Relaxed crystal structures

EuLu2O4 (Pnma), relaxed in r2SCAN:
{"group": "Pnma", "cell": {"a": 9.891, "b": 3.322, "c": 11.713}, "sites": [["Eu", "4c", 0.2468, 0.25, 0.151], ["Lu", "4c", 0.0749, 0.25, 0.3882], ["Lu", "4c", 0.0784, 0.25, 0.8908], ["O", "4c", 0.077, 0.25, 0.5768], ["O", "4c", 0.2899, 0.25, 0.8285], ["O", "4c", 0.3756, 0.25, 0.5209], ["O", "4c", 0.4824, 0.25, 0.2832]]}

Gd2TiO5 (Pnma), relaxed in r2SCAN:
{"group": "Pnma", "cell": {"a": 10.486, "b": 3.744, "c": 11.336}, "sites": [["Gd", "4c", 0.1117, 0.25, 0.2222], ["Gd", "4c", 0.1368, 0.25, 0.5562], ["Ti", "4c", 0.177, 0.25, 0.8792], ["O", "4c", 0.0122, 0.25, 0.8447], ["O", "4c", 0.224, 0.25, 0.0405], ["O", "4c", 0.2601, 0.25, 0.73], ["O", "4c", 0.2651, 0.25, 0.3819], ["O", "4c", 0.4932, 0.25, 0.1046]]}
